Relaxed structures: Fm-3m Cu(100) on P21/c ZnAs2(100)

10 cells of Cu(100) on 1 of ZnAs2(100), with [021] along [010]; the film is strained by −0.1% and −4.1% in the plane and +2.7% along its normal. The learned potential PET-MAD placed the film on the substrate, for up to three pairs of terminations. DFT then relaxed up to 6 Å on each side of the interface, with the rest of the substrate held and the rest of the film rigid, and the same atoms of each slab alone.

The interface (48 As, 70 Cu and 24 Zn atoms), relaxed in r2SCAN+rVV10:
142
Lattice="7.6511 0 0 0 7.9776 0 0 0 51.2" pbc="T T F"
As 4.222 0.972 6.608
As 7.254 4.96 6.609
Zn 6.577 0.993 7.155
Zn 4.898 4.982 7.158
As 3.851 2.945 8.033
As 7.62 6.935 8.033
As 7.585 3.022 8.088
As 3.891 7.013 8.091
Zn 1.919 2.98 9.498
Zn 1.904 6.97 9.495
As 5.689 3 9.649
As 5.787 6.988 9.653
As 1.873 0.986 10.833
As 1.952 4.976 10.833
Zn 5.753 1.008 11
Zn 5.724 4.994 11.001
As 0.058 0.979 12.433
As 3.74 1.01 12.392
As 0.085 4.999 12.392
As 3.768 4.968 12.433
As 0.574 2.997 13.723
As 3.251 6.986 13.723
Zn 3.054 2.981 13.754
Zn 0.772 6.97 13.754
As 4.4 2.976 15.788
Zn 6.88 2.992 15.757
Zn 4.597 6.981 15.757
As 7.077 6.965 15.788
As 3.911 0.975 17.119
As 7.593 1.005 17.078
As 3.883 4.994 17.078
As 7.566 4.963 17.119
Zn 1.908 0.994 18.541
Zn 1.917 4.983 18.541
As 5.774 0.993 18.669
As 5.702 4.982 18.669
As 1.877 2.989 19.886
As 1.949 6.978 19.886
Zn 5.743 2.989 20.014
Zn 5.734 6.977 20.014
As 3.74 3.008 21.436
As 0.085 6.996 21.436
As 0.058 2.977 21.477
As 3.768 6.966 21.477
Zn 0.772 0.99 22.797
As 3.251 1.006 22.766
As 0.574 4.995 22.766
Zn 3.054 4.979 22.797
Zn 4.597 1.001 24.801
As 7.077 0.985 24.832
As 4.4 4.974 24.832
Zn 6.88 4.99 24.801
As 7.593 3.003 26.122
As 3.883 6.992 26.122
As 3.911 2.972 26.162
As 7.566 6.961 26.162
Zn 1.919 2.96 27.576
Zn 1.904 7 27.576
As 5.754 2.984 27.705
As 5.722 6.995 27.705
As 1.868 4.981 28.88
As 1.955 0.992 28.969
Zn 5.741 4.991 29.01
Zn 5.734 1.001 29.064
As 3.74 5.074 30.411
As 3.791 0.841 30.545
As 0.071 1.159 30.492
As 0.046 4.903 30.465
As 3.616 2.999 31.745
As 0.215 7.003 31.746
Zn 0.964 3.105 31.935
Zn 2.864 6.844 31.937
Cu 4.966 3.368 33.729
Cu 6.523 6.615 33.733
Cu 5.747 1.003 33.84
Cu 7.264 4.174 33.801
Cu 1.921 4.99 33.816
Cu 4.229 5.806 33.804
Cu 3.496 0.234 33.87
Cu 0.346 1.768 33.885
Cu 2.604 2.592 33.863
Cu 1.235 7.387 33.863
Cu 4.21 1.802 35.648
Cu 6.475 2.612 35.634
Cu 3.463 4.188 35.64
Cu 5.746 4.991 35.573
Cu 0.379 5.791 35.638
Cu 5.014 7.371 35.633
Cu 7.282 0.198 35.655
Cu 1.922 0.999 35.665
Cu 1.14 3.412 35.659
Cu 2.702 6.569 35.657
Cu 3.463 0.192 37.496
Cu 5.746 1.001 37.507
Cu 0.379 1.81 37.496
Cu 2.684 2.593 37.498
Cu 4.982 3.398 37.498
Cu 7.267 4.2 37.491
Cu 1.921 4.99 37.503
Cu 4.225 5.78 37.491
Cu 6.509 6.582 37.498
Cu 1.158 7.385 37.499
Cu 7.276 0.203 39.353
Cu 1.921 1.001 39.353
Cu 4.216 1.799 39.353
Cu 6.511 2.596 39.353
Cu 1.156 3.394 39.353
Cu 3.451 4.192 39.353
Cu 5.746 4.99 39.353
Cu 0.39 5.787 39.353
Cu 2.686 6.585 39.353
Cu 4.981 7.383 39.353
Cu 3.451 0.204 41.157
Cu 5.746 1.002 41.157
Cu 0.391 1.8 41.157
Cu 2.686 2.598 41.157
Cu 4.981 3.395 41.157
Cu 7.276 4.193 41.157
Cu 1.921 4.991 41.157
Cu 4.216 5.788 41.157
Cu 6.511 6.586 41.157
Cu 1.156 7.384 41.157
Cu 7.275 0.202 42.978
Cu 1.919 0.999 42.978
Cu 4.215 1.797 42.978
Cu 6.51 2.595 42.978
Cu 1.154 3.393 42.978
Cu 3.449 4.19 42.978
Cu 5.745 4.988 42.978
Cu 0.389 5.786 42.978
Cu 2.684 6.584 42.978
Cu 4.98 7.381 42.978
Cu 3.449 0.202 44.748
Cu 5.745 1 44.748
Cu 0.389 1.798 44.748
Cu 2.684 2.595 44.748
Cu 4.979 3.393 44.748
Cu 7.275 4.191 44.748
Cu 1.919 4.989 44.748
Cu 4.214 5.786 44.748
Cu 6.51 6.584 44.748
Cu 1.154 7.382 44.748

The slab of P21/c ZnAs2(100) alone (48 As and 24 Zn atoms), relaxed in r2SCAN+rVV10:
72
Lattice="7.6511 0 0 0 7.9776 0 0 0 38.4" pbc="T T F"
As 4.222 0.972 6.532
As 7.254 4.96 6.533
Zn 6.577 0.993 7.079
Zn 4.898 4.982 7.082
As 3.851 2.945 7.957
As 7.585 3.022 8.012
As 7.62 6.935 7.957
As 3.891 7.013 8.015
Zn 1.919 2.98 9.422
Zn 1.904 6.97 9.419
As 5.689 3 9.573
As 5.787 6.988 9.577
As 1.873 0.986 10.757
As 1.952 4.976 10.757
Zn 5.753 1.008 10.924
Zn 5.724 4.994 10.925
As 3.74 1.01 12.316
As 0.085 4.999 12.316
As 0.058 0.979 12.357
As 3.768 4.968 12.357
As 0.574 2.997 13.647
As 3.251 6.986 13.647
Zn 3.054 2.981 13.678
Zn 0.772 6.97 13.678
As 4.4 2.976 15.712
Zn 6.88 2.992 15.681
Zn 4.597 6.981 15.681
As 7.077 6.965 15.712
As 3.911 0.975 17.043
As 7.593 1.005 17.002
As 3.883 4.994 17.002
As 7.566 4.963 17.043
Zn 1.908 0.994 18.465
Zn 1.917 4.983 18.465
As 5.774 0.993 18.593
As 5.702 4.982 18.593
As 1.877 2.989 19.81
As 1.949 6.978 19.81
Zn 5.743 2.989 19.938
Zn 5.734 6.977 19.938
As 0.058 2.977 21.401
As 3.74 3.008 21.36
As 0.085 6.996 21.36
As 3.768 6.966 21.401
Zn 0.772 0.99 22.721
As 3.251 1.006 22.69
As 0.574 4.995 22.69
Zn 3.054 4.979 22.721
Zn 4.597 1.001 24.725
Zn 6.88 4.99 24.725
As 7.077 0.985 24.756
As 4.4 4.974 24.756
As 7.593 3.003 26.046
As 3.883 6.992 26.046
As 3.911 2.972 26.087
As 7.566 6.961 26.087
Zn 1.902 2.981 27.503
Zn 1.923 6.97 27.503
As 5.777 2.995 27.633
As 5.7 6.984 27.633
As 1.964 0.99 28.855
As 1.86 4.978 28.855
Zn 5.733 1.002 28.976
Zn 5.742 4.991 28.975
As 0.071 0.946 30.409
As 3.752 4.936 30.409
As 3.797 1.052 30.469
As 0.027 5.042 30.468
Zn 1.041 2.992 31.356
Zn 2.782 6.981 31.356
As 3.413 3.013 31.899
As 0.411 7.001 31.899

The strained slab of Fm-3m Cu(100) alone (70 Cu atoms), relaxed in r2SCAN+rVV10:
70
Lattice="7.6511 0 0 0 7.9776 0 0 0 24" pbc="T T F"
Cu 3.454 0.201 6.525
Cu 5.75 0.996 6.525
Cu 0.394 1.793 6.525
Cu 2.688 2.594 6.524
Cu 4.984 3.39 6.524
Cu 7.281 4.186 6.525
Cu 1.924 4.986 6.525
Cu 4.219 5.785 6.524
Cu 6.516 6.58 6.525
Cu 1.159 7.379 6.525
Cu 7.28 0.199 8.301
Cu 1.924 0.997 8.301
Cu 4.219 1.795 8.3
Cu 6.515 2.592 8.3
Cu 1.159 3.39 8.301
Cu 3.454 4.188 8.3
Cu 5.75 4.985 8.3
Cu 0.394 5.783 8.301
Cu 2.689 6.582 8.301
Cu 4.985 7.379 8.3
Cu 3.455 0.199 10.155
Cu 5.75 0.997 10.154
Cu 0.394 1.795 10.155
Cu 2.689 2.592 10.155
Cu 4.985 3.39 10.154
Cu 7.28 4.188 10.155
Cu 1.924 4.986 10.155
Cu 4.22 5.783 10.154
Cu 6.515 6.581 10.154
Cu 1.159 7.379 10.155
Cu 7.28 0.199 12.002
Cu 1.925 0.997 12.002
Cu 4.22 1.795 12.002
Cu 6.515 2.593 12.002
Cu 1.159 3.39 12.002
Cu 3.455 4.188 12.002
Cu 5.75 4.986 12.002
Cu 0.394 5.784 12.002
Cu 2.69 6.581 12.002
Cu 4.985 7.379 12.002
Cu 3.455 0.2 13.807
Cu 5.75 0.998 13.807
Cu 0.394 1.796 13.807
Cu 2.69 2.594 13.807
Cu 4.985 3.391 13.807
Cu 7.28 4.189 13.807
Cu 1.925 4.987 13.807
Cu 4.22 5.785 13.807
Cu 6.515 6.582 13.807
Cu 1.159 7.38 13.807
Cu 7.279 0.198 15.627
Cu 1.923 0.996 15.627
Cu 4.218 1.793 15.627
Cu 6.514 2.591 15.627
Cu 1.158 3.389 15.627
Cu 3.453 4.187 15.627
Cu 5.749 4.984 15.627
Cu 0.393 5.782 15.627
Cu 2.688 6.58 15.627
Cu 4.984 7.378 15.627
Cu 3.453 0.198 17.397
Cu 5.748 0.996 17.397
Cu 0.393 1.794 17.397
Cu 2.688 2.592 17.397
Cu 4.983 3.389 17.397
Cu 7.279 4.187 17.397
Cu 1.923 4.985 17.397
Cu 4.218 5.783 17.397
Cu 6.513 6.58 17.397
Cu 1.158 7.378 17.397
